Relaxed structures from a DFT study of these cases:
- Si on Hf's site in Hf2Si (I4/mcm)
- interstitial Hf in Hf2Si (I4/mcm)
- interstitial Si in Hf2Si (I4/mcm)
- Hf vacancy in Hf2Si (I4/mcm)
- Si vacancy in Hf2Si (I4/mcm)
- Hf on Si's site in Hf2Si (I4/mcm)

They can include metastable forms and reference structures, such as a clean host or a free molecule. Learned potentials proposed many of the starting structures, and made any amorphous part.

A periodic cell (Hf129Si64), relaxed in r2SCAN:
193
Lattice="-13.1119 0 -10.3484 0 13.1119 -10.3484 0 -13.1119 -10.3484" pbc="T T T"
Hf -12.094 2.239 -28.465
Hf -10.861 -1.049 -28.414
Hf -12.077 -2.254 -25.858
Hf -8.811 -1.034 -25.879
Hf -10.863 1.025 -25.877
Hf -12.079 4.297 -25.888
Si -13.106 -6.562 -24.565
Si -9.828 -3.284 -24.565
Si -6.58 0.014 -24.594
Si -9.833 3.269 -24.596
Si -13.085 6.542 -24.591
Hf -10.86 -7.589 -23.273
Hf -8.801 -5.53 -23.273
Hf -12.081 -4.309 -23.28
Hf -7.586 -2.244 -23.283
Hf -10.866 -1.032 -23.279
Hf -4.353 -0.999 -23.335
Hf -8.825 1.027 -23.295
Hf -12.076 2.242 -23.287
Hf -10.831 5.502 -23.308
Hf -12.085 8.807 -23.266
Si -13.046 6.456 -22.065
Si -9.832 -3.278 -21.99
Si -6.592 0.014 -22.013
Si -9.828 3.269 -21.997
Hf -12.09 -8.81 -20.697
Hf -8.803 -7.587 -20.697
Hf -10.857 -5.532 -20.697
Hf -7.58 -4.3 -20.697
Hf -12.086 -2.251 -20.697
Hf -5.547 -2.22 -20.697
Hf -8.819 -1.027 -20.697
Hf -2.697 -0.581 -20.697
Hf -10.865 1.028 -20.697
Hf -4.506 1.228 -20.697
Hf -7.6 2.259 -20.697
Hf -12.063 4.263 -20.697
Hf -5.537 4.322 -20.697
Hf -8.79 5.512 -20.697
Hf -10.838 7.56 -20.697
Hf -11.615 10.898 -20.697
Si -9.841 -9.844 -19.408
Si -6.546 -6.549 -19.408
Si -9.832 -3.278 -19.404
Si -3.25 -3.221 -19.414
Si -6.592 0.014 -19.381
Si -0.057 -0.028 -19.414
Si -9.828 3.269 -19.397
Si -3.292 3.314 -19.381
Si -6.547 6.55 -19.397
Si -13.046 6.456 -19.329
Si -9.734 9.768 -19.329
Hf -7.583 -8.807 -18.122
Hf -10.86 -7.589 -18.12
Hf -8.801 -5.53 -18.12
Hf -2.229 -5.529 -18.066
Hf -12.081 -4.309 -18.114
Hf -5.517 -4.296 -18.117
Hf -7.586 -2.244 -18.111
Hf -10.866 -1.032 -18.115
Hf -4.353 -0.999 -18.059
Hf -8.825 1.027 -18.098
Hf -2.279 1.075 -18.059
Hf -12.076 2.242 -18.107
Hf -5.556 2.278 -18.071
Hf -7.597 4.319 -18.095
Hf -1.034 4.308 -18.111
Hf -10.831 5.502 -18.085
Hf -4.305 5.547 -18.098
Hf -8.779 7.553 -18.085
Hf -12.085 8.807 -18.128
Hf -5.52 8.798 -18.107
Hf -7.555 10.855 -18.09
Hf -1.048 -2.23 -17.893
Si -9.837 -9.841 -16.832
Si -13.106 -6.562 -16.829
Si -6.549 -6.553 -16.832
Si -9.828 -3.284 -16.829
Si -3.299 -3.274 -16.789
Si -6.58 0.014 -16.8
Si -0.004 0.021 -16.789
Si -9.833 3.269 -16.798
Si -3.292 3.302 -16.8
Si -13.085 6.542 -16.803
Si -6.547 6.555 -16.798
Si -9.82 9.807 -16.803
Hf -7.591 -10.859 -15.537
Hf -5.531 -8.799 -15.537
Hf -8.798 -7.592 -15.54
Hf -2.244 -7.579 -15.531
Hf -10.849 -5.541 -15.544
Hf -4.303 -5.527 -15.529
Hf -7.575 -4.311 -15.54
Hf -1.024 -4.313 -15.509
Hf -12.077 -2.254 -15.536
Hf -5.535 -2.243 -15.514
Hf -8.811 -1.034 -15.514
Hf -2.267 -1.011 -15.5
Hf -10.863 1.025 -15.517
Hf -4.322 1.044 -15.512
Hf -7.591 2.253 -15.509
Hf -1.035 2.257 -15.514
Hf -12.079 4.297 -15.506
Hf -5.531 4.313 -15.509
Hf -8.798 5.52 -15.505
Hf -2.244 5.533 -15.514
Hf -10.849 7.571 -15.502
Hf -4.303 7.585 -15.517
Hf -7.575 8.801 -15.506
Hf -5.535 10.869 -15.531
Si -3.299 9.838 -14.256
Si -3.292 -9.81 -14.245
Si -6.547 -6.557 -14.247
Si -9.82 -3.304 -14.243
Si -3.281 -3.276 -14.218
Si -6.562 0.006 -14.223
Si -0.002 0.003 -14.218
Si -9.837 3.271 -14.213
Si -3.284 3.284 -14.223
Si -6.549 6.559 -14.213
Hf -2.279 -12.037 -12.986
Hf -5.556 -10.834 -12.974
Hf -7.597 -8.793 -12.95
Hf -8.779 -5.559 -12.96
Hf -7.555 -2.257 -12.955
Hf -10.861 -1.049 -12.979
Hf -1.021 4.277 -12.955
Hf -2.229 7.583 -12.979
Hf -1.034 -8.804 -12.935
Hf -4.305 -7.565 -12.947
Hf -2.246 -5.524 -12.93
Hf -5.52 -4.314 -12.938
Hf -1.026 -2.252 -12.917
Hf -4.31 -1.026 -12.928
Hf -8.808 1.023 -12.929
Hf -2.252 1.032 -12.928
Hf -12.094 2.239 -12.929
Hf -5.53 2.253 -12.925
Hf -7.583 4.305 -12.924
Hf -4.301 5.53 -12.929
Hf -5.517 8.816 -12.929
Si -3.292 -9.798 -11.664
Si -9.734 -3.344 -11.717
Si -6.547 -6.562 -11.648
Si 0 -6.557 -11.641
Si -3.278 -3.278 -11.642
Si -6.556 -0.005 -11.642
Si 0 0 -11.642
Si -9.841 3.268 -11.637
Si -3.273 3.278 -11.642
Si -6.546 6.563 -11.637
Si -3.25 9.891 -11.631
Hf -1.058 -10.843 -10.348
Hf -2.251 -7.571 -10.348
Hf -4.306 -5.525 -10.348
Hf -7.541 -4.327 -10.348
Hf -1.027 -4.304 -10.348
Hf -5.519 -2.251 -10.348
Hf -8.778 -1.061 -10.348
Hf -2.25 -1.028 -10.348
Hf -10.873 1.013 -10.348
Hf -4.306 1.028 -10.348
Hf -7.586 2.245 -10.348
Hf -1.027 2.241 -10.348
Hf -5.523 4.308 -10.348
Hf -2.217 5.5 -10.348
Hf -4.291 7.595 -10.348
Hf -1.064 8.337 -10.348
Hf -0.988 10.822 -10.348
Si 0 -6.557 -9.055
Si -3.278 -3.278 -9.055
Si -6.556 -0.005 -9.055
Si 0 0 -9.055
Si -3.273 3.278 -9.055
Hf -2.246 -5.524 -7.767
Hf -1.026 -2.252 -7.78
Hf -4.31 -1.026 -7.769
Hf -8.808 1.023 -7.768
Hf -2.252 1.032 -7.769
Hf -5.53 2.253 -7.772
Hf -4.301 5.53 -7.768
Hf -1.021 4.277 -7.741
Si -3.281 -3.276 -6.479
Si -6.562 0.006 -6.474
Si -0.002 0.003 -6.479
Si -3.284 3.284 -6.474
Hf -1.024 -4.313 -5.187
Hf -2.267 -1.011 -5.197
Hf -4.322 1.044 -5.185
Hf -1.035 2.257 -5.183
Si -0.004 0.021 -3.908
Hf -1.048 -2.229 -2.804
Si -0.057 -0.028 -1.283

A periodic cell (Hf129Si64), relaxed in r2SCAN:
193
Lattice="-13.1119 0 -10.3484 0 13.1119 -10.3484 0 -13.1119 -10.3484" pbc="T T T"
Hf -10.874 -1.015 -28.45
Hf -12.092 -2.241 -25.863
Hf -8.803 -1.031 -25.874
Hf -10.861 1.005 -25.891
Hf -12.068 4.31 -25.915
Si -9.773 3.183 -24.652
Si -9.839 -3.272 -24.578
Si -6.555 -0.003 -24.584
Si -13.09 6.619 -24.567
Hf -10.867 -7.577 -23.284
Hf -8.813 -5.523 -23.284
Hf -12.089 -4.301 -23.284
Hf -7.593 -2.245 -23.284
Hf -10.866 -1.031 -23.284
Hf -4.328 -1.013 -23.284
Hf -8.791 0.991 -23.284
Hf -12.057 2.227 -23.284
Hf -10.904 5.065 -23.284
Si -9.839 -3.272 -21.99
Si -6.555 -0.003 -21.984
Si -13.09 6.619 -22.001
Si -9.773 3.183 -21.916
Hf -12.086 -8.796 -20.702
Hf -8.808 -7.582 -20.701
Hf -10.865 -5.525 -20.715
Hf -7.593 -4.304 -20.702
Hf -12.092 -2.241 -20.705
Hf -5.552 -2.246 -20.685
Hf -8.803 -1.031 -20.694
Hf -2.283 -0.995 -20.659
Hf -10.861 1.005 -20.677
Hf -4.324 1.046 -20.682
Hf -7.558 2.229 -20.673
Hf -12.068 4.31 -20.653
Hf -5.507 4.28 -20.673
Hf -8.813 5.535 -20.715
Hf -12.118 10.915 -20.646
Hf -10.888 7.61 -20.48
Si -9.833 -9.834 -19.416
Si -6.556 -6.556 -19.416
Si -9.842 -3.269 -19.414
Si -3.308 -3.259 -19.387
Si -6.56 -0.003 -19.385
Si -0.019 0.03 -19.387
Si -9.813 3.27 -19.39
Si -3.275 3.282 -19.385
Si -6.548 6.535 -19.39
Si -9.844 9.86 -19.376
Hf -12.084 -10.852 -18.101
Hf -7.577 -8.813 -18.131
Hf -10.864 -7.586 -18.123
Hf -8.804 -5.526 -18.123
Hf -2.263 -5.516 -18.101
Hf -12.106 -4.283 -18.132
Hf -5.538 -4.306 -18.101
Hf -7.591 -2.247 -18.104
Hf -1.05 -2.228 -18.099
Hf -10.874 -1.015 -18.118
Hf -4.318 -1.019 -18.096
Hf -8.806 1.025 -18.093
Hf -2.259 1.04 -18.096
Hf -5.526 2.248 -18.093
Hf -12.084 2.26 -18.118
Hf -7.577 4.299 -18.089
Hf -1.031 4.313 -18.104
Hf -10.864 5.526 -18.096
Hf -4.303 5.528 -18.093
Hf -8.804 7.586 -18.096
Hf -12.106 8.828 -18.087
Si -9.813 -9.842 -16.83
Si -6.548 -6.577 -16.83
Si -9.844 -3.252 -16.843
Si -3.29 -3.266 -16.81
Si -6.565 -0.002 -16.8
Si -0.012 0.012 -16.81
Si -9.833 3.278 -16.804
Si -3.276 3.287 -16.8
Si -6.556 6.555 -16.804
Si -9.842 9.843 -16.805
Hf -10.888 -5.502 -15.74
Hf -7.588 -4.322 -15.566
Hf -12.118 -2.197 -15.573
Hf -7.558 -10.883 -15.547
Hf -5.507 -8.832 -15.547
Hf -8.813 -7.577 -15.505
Hf -2.247 -7.586 -15.526
Hf -4.283 -5.529 -15.543
Hf -1.037 -4.298 -15.515
Hf -5.535 -2.249 -15.516
Hf -8.822 -1.033 -15.516
Hf -2.258 -1.02 -15.512
Hf -10.874 1.036 -15.522
Hf -4.311 1.033 -15.511
Hf -7.587 2.25 -15.512
Hf -1.029 2.257 -15.516
Hf -12.086 4.315 -15.517
Hf -5.528 4.309 -15.512
Hf -8.808 5.53 -15.518
Hf -2.245 5.544 -15.516
Hf -10.865 7.587 -15.504
Hf -4.314 7.596 -15.522
Hf -7.593 8.808 -15.517
Hf -5.552 10.866 -15.534
Si -6.461 -6.617 -14.304
Si -3.32 9.854 -14.252
Si -3.275 -9.834 -14.235
Si -0.006 -6.55 -14.229
Si -9.897 -3.3 -14.218
Si -3.284 -3.277 -14.229
Si -6.569 -0.005 -14.224
Si -0.001 0.006 -14.229
Si -9.839 3.282 -14.228
Si -3.273 3.291 -14.224
Si -6.56 6.561 -14.228
Hf -2.265 -12.062 -12.936
Hf -5.517 -10.873 -12.936
Hf -7.566 -8.824 -12.936
Hf -1.033 -8.797 -12.936
Hf -4.269 -7.599 -12.936
Hf -10.827 -5.563 -12.936
Hf -8.343 -5.486 -12.936
Hf -2.247 -5.524 -12.936
Hf -5.505 -4.333 -12.936
Hf -12.536 -3.854 -12.936
Hf -7.6 -2.259 -12.936
Hf -1.033 -2.245 -12.936
Hf -10.897 -1.003 -12.936
Hf -4.314 -1.027 -12.936
Hf -8.818 1.03 -12.936
Hf -2.251 1.036 -12.936
Hf -12.091 2.269 -12.936
Hf -5.53 2.252 -12.936
Hf -7.585 4.307 -12.936
Hf -1.019 4.322 -12.936
Hf -4.308 5.54 -12.936
Hf -2.275 7.619 -12.936
Hf -5.547 8.813 -12.936
Si -9.897 -3.3 -11.653
Si -3.275 -9.834 -11.636
Si -6.461 -6.617 -11.567
Si -0.006 -6.55 -11.642
Si -3.284 -3.277 -11.642
Si -6.569 -0.005 -11.647
Si -0.001 0.006 -11.642
Si -9.839 3.282 -11.643
Si -3.273 3.291 -11.647
Si -6.56 6.561 -11.643
Si -3.32 9.854 -11.62
Hf -1.037 -4.298 -10.356
Hf -5.535 -2.249 -10.355
Hf -8.822 -1.033 -10.355
Hf -2.258 -1.02 -10.359
Hf -4.311 1.033 -10.36
Hf -7.587 2.25 -10.359
Hf -1.029 2.257 -10.355
Hf -5.528 4.309 -10.359
Hf -2.245 5.544 -10.355
Hf -1.032 -10.838 -10.337
Hf -2.247 -7.586 -10.346
Hf -4.283 -5.529 -10.329
Hf -7.588 -4.322 -10.305
Hf -10.874 1.036 -10.349
Hf -4.314 7.596 -10.349
Hf -1.081 8.84 -10.298
Si -0.009 -6.548 -9.066
Si -3.29 -3.266 -9.061
Si -6.565 -0.002 -9.071
Si -0.012 0.012 -9.061
Si -3.276 3.287 -9.071
Si -0.026 6.566 -9.028
Hf -2.263 -5.516 -7.77
Hf -5.538 -4.306 -7.77
Hf -7.591 -2.247 -7.767
Hf -1.05 -2.228 -7.772
Hf -4.318 -1.019 -7.775
Hf -8.806 1.025 -7.778
Hf -2.259 1.04 -7.775
Hf -5.526 2.248 -7.779
Hf -1.031 4.313 -7.767
Hf -4.303 5.528 -7.778
Si -0.026 -6.546 -6.495
Si -3.308 -3.259 -6.484
Si -6.56 -0.003 -6.486
Si -0.019 0.03 -6.484
Si -3.275 3.282 -6.486
Si -0.009 6.564 -6.457
Hf -1.081 -4.271 -5.225
Hf -2.283 -0.995 -5.213
Hf -4.324 1.046 -5.189
Hf -1.032 2.274 -5.186
Si -0.02 0.042 -3.903
Hf -1.234 -2.044 -2.587
Si -0.02 0.042 -1.271

A periodic cell (Hf128Si65), relaxed in r2SCAN:
193
Lattice="-13.1119 0 -10.3484 0 13.1119 -10.3484 0 -13.1119 -10.3484" pbc="T T T"
Hf -12.09 2.253 -28.457
Hf -12.082 -2.253 -25.873
Hf -8.809 -1.031 -25.878
Hf -10.868 1.022 -25.882
Hf -12.084 4.299 -25.884
Si -13.11 -6.559 -24.573
Si -9.831 -3.28 -24.573
Si -6.577 0.014 -24.59
Si -9.837 3.271 -24.594
Si -13.098 6.541 -24.585
Hf -10.862 -7.588 -23.277
Hf -8.802 -5.528 -23.277
Hf -12.083 -4.307 -23.285
Hf -7.587 -2.243 -23.282
Hf -10.868 -1.033 -23.286
Hf -4.344 -0.999 -23.322
Hf -8.827 1.028 -23.296
Hf -12.081 2.239 -23.288
Hf -10.842 5.51 -23.301
Si -9.834 -3.279 -21.991
Si -6.596 0.017 -22.012
Si -9.834 3.271 -21.996
Si -13.07 6.477 -22.037
Hf -12.09 -8.809 -20.697
Hf -8.803 -7.587 -20.697
Hf -10.86 -5.53 -20.697
Hf -7.581 -4.3 -20.697
Hf -12.083 -2.253 -20.697
Hf -5.534 -2.214 -20.697
Hf -8.82 -1.027 -20.697
Hf -2.691 -0.587 -20.697
Hf -10.868 1.027 -20.697
Hf -4.502 1.224 -20.697
Hf -7.602 2.261 -20.697
Hf -12.073 4.266 -20.697
Hf -5.539 4.324 -20.697
Hf -8.796 5.518 -20.697
Hf -10.845 7.567 -20.697
Hf -11.757 10.85 -20.697
Si -9.84 -9.843 -19.409
Si -6.547 -6.55 -19.409
Si -9.834 -3.279 -19.402
Si -3.27 -3.24 -19.424
Si -6.596 0.017 -19.382
Si -0.038 -0.008 -19.424
Si -9.834 3.271 -19.398
Si -3.295 3.318 -19.382
Si -13.07 6.477 -19.357
Si -6.549 6.556 -19.398
Si -9.755 9.792 -19.357
Hf -7.583 -8.806 -18.12
Hf -10.862 -7.588 -18.117
Hf -8.802 -5.528 -18.117
Hf -12.083 -4.307 -18.109
Hf -5.531 -4.3 -18.109
Hf -7.587 -2.243 -18.111
Hf -1.049 -2.229 -18.074
Hf -10.868 -1.033 -18.108
Hf -4.344 -0.999 -18.071
Hf -8.827 1.028 -18.098
Hf -2.279 1.066 -18.071
Hf -12.081 2.239 -18.105
Hf -5.556 2.278 -18.075
Hf -7.598 4.32 -18.097
Hf -10.842 5.51 -18.092
Hf -4.306 5.549 -18.098
Hf -8.788 7.564 -18.092
Hf -12.06 8.782 -18.11
Hf -10.863 12.068 -18.099
Si -9.837 -9.839 -16.828
Si -13.11 -6.559 -16.821
Si -6.551 -6.553 -16.828
Si -9.831 -3.28 -16.821
Si -3.28 -3.262 -16.811
Si -6.577 0.014 -16.804
Si -0.016 0.002 -16.811
Si -9.837 3.271 -16.8
Si -3.292 3.299 -16.804
Si -13.098 6.541 -16.809
Si -6.549 6.559 -16.8
Si -9.819 9.82 -16.809
Hf -7.592 -10.858 -15.535
Hf -5.532 -8.798 -15.535
Hf -8.8 -7.59 -15.536
Hf -2.247 -7.581 -15.529
Hf -10.854 -5.536 -15.535
Hf -4.3 -5.522 -15.533
Hf -7.577 -4.306 -15.536
Hf -1.025 -4.308 -15.525
Hf -12.082 -2.253 -15.521
Hf -5.53 -2.244 -15.521
Hf -8.809 -1.031 -15.516
Hf -2.26 -1.018 -15.512
Hf -10.868 1.022 -15.512
Hf -4.318 1.04 -15.518
Hf -7.592 2.254 -15.51
Hf -1.034 2.252 -15.521
Hf -12.084 4.299 -15.509
Hf -5.532 4.314 -15.51
Hf -8.8 5.522 -15.509
Hf -2.247 5.531 -15.516
Hf -10.854 7.576 -15.51
Hf -4.3 7.59 -15.512
Hf -7.577 8.806 -15.509
Hf -5.53 10.868 -15.524
Si -3.292 -9.813 -14.242
Si -6.549 -6.553 -14.245
Si -9.819 -3.292 -14.237
Si -3.276 -3.274 -14.233
Si -6.559 0.004 -14.225
Si -0.004 -0.002 -14.233
Si -9.837 3.273 -14.218
Si -3.282 3.281 -14.225
Si -6.551 6.559 -14.218
Si -3.28 9.849 -14.234
Hf -2.279 -12.046 -12.974
Hf -5.556 -10.834 -12.97
Hf -8.788 -5.548 -12.953
Hf -7.598 -8.791 -12.948
Hf -1.035 -8.803 -12.934
Hf -4.306 -7.563 -12.947
Hf -2.245 -5.522 -12.937
Hf -12.06 -4.33 -12.936
Hf -5.517 -4.309 -12.94
Hf -7.558 -2.255 -12.947
Hf -1.026 -2.252 -12.935
Hf -10.863 -1.044 -12.947
Hf -4.305 -1.027 -12.934
Hf -8.808 1.024 -12.93
Hf -2.251 1.027 -12.934
Hf -12.09 2.253 -12.936
Hf -5.53 2.252 -12.928
Hf -7.583 4.305 -12.926
Hf -1.023 4.28 -12.947
Hf -4.302 5.53 -12.93
Hf -2.234 7.585 -12.947
Hf -5.531 8.812 -12.936
Si -3.295 -9.794 -11.663
Si -9.755 -3.32 -11.689
Si -6.549 -6.556 -11.647
Si 0.001 -6.556 -11.643
Si -3.274 -3.277 -11.641
Si -6.552 -0.003 -11.642
Si -0.001 -0.004 -11.641
Si -9.84 3.269 -11.636
Si -3.275 3.274 -11.642
Si -6.547 6.562 -11.636
Si -3.27 9.872 -11.621
Hf -1.064 -10.856 -10.348
Hf -2.251 -7.57 -10.348
Hf -4.305 -5.522 -10.348
Hf -7.544 -4.317 -10.348
Hf -1.025 -4.306 -10.348
Hf -5.515 -2.25 -10.348
Hf -8.78 -1.047 -10.348
Hf -2.248 -1.03 -10.348
Hf -10.875 1.002 -10.348
Hf -4.305 1.027 -10.348
Hf -7.585 2.246 -10.348
Hf -1.028 2.237 -10.348
Hf -5.524 4.307 -10.348
Hf -2.231 5.502 -10.348
Hf -4.28 7.597 -10.348
Hf -1.016 8.479 -10.348
Si -1.058 10.892 -10.348
Si 0.001 -6.556 -9.054
Si -3.274 -3.277 -9.056
Si -6.552 -0.003 -9.055
Si -0.001 -0.004 -9.056
Si -3.275 3.274 -9.055
Hf -1.035 -8.803 -7.763
Hf -2.245 -5.522 -7.76
Hf -5.517 -4.309 -7.757
Hf -1.026 -2.252 -7.761
Hf -4.305 -1.027 -7.763
Hf -8.808 1.024 -7.767
Hf -2.251 1.027 -7.763
Hf -5.53 2.252 -7.769
Hf -4.302 5.53 -7.767
Hf -2.234 7.585 -7.75
Hf -7.558 -2.255 -7.75
Hf -1.023 4.28 -7.75
Si -3.276 -3.274 -6.464
Si -6.559 0.004 -6.472
Si -0.004 -0.002 -6.464
Si -3.282 3.281 -6.472
Hf -1.025 -4.308 -5.172
Hf -2.26 -1.018 -5.185
Hf -4.318 1.04 -5.178
Hf -1.034 2.252 -5.175
Si -0.016 0.002 -3.886
Hf -1.049 -2.229 -2.622
Si -0.038 -0.008 -1.273

A periodic cell (Hf128Si65), relaxed in r2SCAN:
193
Lattice="-13.1119 0 -10.3484 0 13.1119 -10.3484 0 -13.1119 -10.3484" pbc="T T T"
Hf -10.81 -0.933 -28.293
Hf -12.074 4.265 -25.908
Hf -12.087 -2.24 -25.831
Hf -8.785 -1.02 -25.844
Hf -10.858 1.046 -25.846
Si -13.11 -6.557 -24.574
Si -9.822 -3.277 -24.559
Si -6.54 0.002 -24.567
Si -9.823 3.275 -24.578
Hf -12.083 -4.303 -23.28
Hf -7.569 -2.252 -23.273
Hf -10.859 -1.022 -23.267
Hf -8.798 1.028 -23.278
Hf -12.083 2.254 -23.272
Hf -10.864 5.492 -23.306
Si -9.827 -3.278 -21.99
Si -6.546 0.001 -21.989
Si -9.831 3.282 -21.989
Si -12.216 9.834 -21.99
Hf -12.083 -8.809 -20.709
Hf -8.798 -7.584 -20.702
Hf -10.859 -5.534 -20.714
Hf -7.569 -4.304 -20.708
Hf -12.083 -2.253 -20.701
Hf -5.511 -2.248 -20.698
Hf -8.8 -1.024 -20.703
Hf -2.236 -1.016 -20.659
Hf -10.861 1.033 -20.696
Hf -4.308 1.031 -20.698
Hf -7.586 2.251 -20.698
Hf -12.085 4.317 -20.705
Hf -5.539 4.31 -20.703
Hf -8.817 5.539 -20.701
Hf -10.9 7.631 -20.749
Hf -11.958 11.214 -20.183
Si -9.823 -9.831 -19.403
Si -6.54 -6.558 -19.414
Si -9.822 -3.279 -19.421
Si -3.269 -3.272 -19.389
Si -13.11 0.001 -19.407
Si -6.554 0.003 -19.407
Si -9.837 3.284 -19.406
Si -3.303 3.283 -19.409
Si -13.103 6.573 -19.409
Si -6.568 6.558 -19.406
Si -0.084 0.155 -19.287
Si -9.796 9.838 -19.326
Hf -8.767 -12.054 -18.09
Hf -12.074 -10.821 -18.073
Hf -7.568 -8.809 -18.12
Hf -10.858 -7.602 -18.135
Hf -8.785 -5.536 -18.136
Hf -2.245 -5.523 -18.098
Hf -12.087 -4.316 -18.149
Hf -5.52 -4.308 -18.115
Hf -7.571 -2.249 -18.126
Hf -10.858 -1.032 -18.116
Hf -4.309 -1.026 -18.107
Hf -8.809 1.03 -18.116
Hf -2.292 1.06 -18.073
Hf -12.085 2.252 -18.109
Hf -5.543 2.25 -18.11
Hf -7.594 4.311 -18.11
Hf -1.054 4.291 -18.133
Hf -10.864 5.535 -18.11
Hf -4.325 5.528 -18.118
Hf -8.806 7.587 -18.091
Hf -12.084 8.821 -18.055
Hf -5.532 8.803 -18.112
Hf -7.567 10.867 -18.082
Hf -1.052 -2.216 -18.043
Si -9.812 -3.283 -16.859
Si -9.81 -9.834 -16.816
Si -6.541 -6.56 -16.83
Si -3.285 -3.278 -16.8
Si -13.109 -0.003 -16.825
Si -6.562 -0.001 -16.82
Si -0.02 0.05 -16.762
Si -9.839 3.278 -16.816
Si -3.308 3.278 -16.816
Si -13.109 6.559 -16.807
Si -6.562 6.557 -16.813
Si -9.812 9.839 -16.774
Hf -10.81 -5.623 -15.688
Hf -7.567 -4.311 -15.551
Hf -12.084 -2.266 -15.578
Hf -2.292 5.496 -15.559
Hf -7.568 -10.859 -15.512
Hf -5.518 -8.805 -15.526
Hf -8.767 -7.614 -15.542
Hf -2.247 -7.585 -15.522
Hf -4.304 -5.528 -15.519
Hf -1.027 -4.302 -15.507
Hf -5.532 -2.247 -15.52
Hf -8.806 -1.031 -15.541
Hf -2.263 -1.017 -15.498
Hf -10.864 1.021 -15.522
Hf -4.325 1.028 -15.514
Hf -7.594 2.245 -15.522
Hf -1.054 2.265 -15.499
Hf -12.085 4.304 -15.523
Hf -5.543 4.306 -15.522
Hf -8.809 5.526 -15.517
Hf -10.858 7.588 -15.516
Hf -4.309 7.581 -15.525
Hf -7.571 8.805 -15.506
Hf -5.52 10.864 -15.517
Si -9.796 -3.282 -14.307
Si -0.084 6.401 -14.346
Si -3.274 -9.835 -14.229
Si -6.548 -6.557 -14.238
Si -3.285 -3.277 -14.222
Si -13.103 -0.017 -14.223
Si -6.568 -0.002 -14.226
Si -0.008 0.017 -14.205
Si -9.837 3.272 -14.227
Si -3.303 3.273 -14.224
Si -6.554 6.553 -14.225
Si -3.269 9.828 -14.244
Hf -11.958 -4.658 -13.449
Hf -8.795 -5.549 -12.962
Hf -2.236 7.572 -12.974
Hf -2.244 -12.085 -12.927
Hf -5.525 -10.86 -12.935
Hf -7.584 -8.802 -12.937
Hf -1.029 -8.808 -12.94
Hf -4.308 -7.583 -12.938
Hf -2.254 -5.529 -12.936
Hf -5.537 -4.304 -12.937
Hf -7.601 -2.241 -12.936
Hf -1.03 -2.248 -12.929
Hf -10.9 -1.076 -12.883
Hf -4.318 -1.03 -12.932
Hf -8.817 1.017 -12.932
Hf -2.262 1.03 -12.924
Hf -12.085 2.239 -12.927
Hf -5.539 2.246 -12.93
Hf -7.586 4.305 -12.935
Hf -1.051 4.27 -12.932
Hf -10.861 5.523 -12.936
Hf -4.308 5.525 -12.934
Hf -8.8 7.58 -12.93
Hf -5.511 8.804 -12.934
Hf -4.291 12.08 -12.934
Si -0.003 6.54 -11.683
Si -3.287 -9.832 -11.648
Si -6.563 -6.554 -11.646
Si -0.003 -6.56 -11.65
Si -9.796 -3.278 -11.642
Si -3.286 -3.278 -11.642
Si -6.563 -0.002 -11.638
Si -0.003 0.004 -11.634
Si -9.831 3.274 -11.644
Si -3.287 3.276 -11.636
Si -6.546 6.555 -11.643
Si -3.242 9.834 -11.642
Hf -1.051 -10.826 -10.352
Hf -2.262 -7.586 -10.36
Hf -4.318 -5.526 -10.352
Hf -1.03 -4.308 -10.355
Hf -2.244 5.529 -10.357
Hf -7.601 -4.315 -10.348
Hf -5.537 -2.252 -10.347
Hf -8.795 -1.007 -10.322
Hf -2.254 -1.027 -10.348
Hf -4.308 1.027 -10.346
Hf -10.864 1.064 -10.327
Hf -7.584 2.246 -10.347
Hf -1.029 2.252 -10.344
Hf -5.525 4.304 -10.349
Hf -4.291 7.588 -10.35
Hf -1.041 8.813 -10.294
Si -0.008 -6.573 -9.079
Si -3.285 -3.279 -9.062
Si -3.274 3.279 -9.055
Si -6.548 0.001 -9.046
Hf -2.263 -5.539 -7.786
Hf -1.027 -2.254 -7.777
Hf -4.304 -1.028 -7.764
Hf -2.247 1.029 -7.762
Hf -5.518 2.249 -7.758
Hf -1.024 4.314 -7.765
Hf -4.295 5.527 -7.765
Si -0.02 -6.606 -6.522
Si -3.285 -3.278 -6.484
Si -6.541 0.004 -6.454
Si -3.269 3.278 -6.468
Hf -1.052 -4.34 -5.241
Hf -2.245 -1.033 -5.186
Hf -4.295 1.029 -5.171
Hf -1.024 2.242 -5.17
Hf -1.041 -2.257 -2.642
Si -0.003 0.016 -1.253
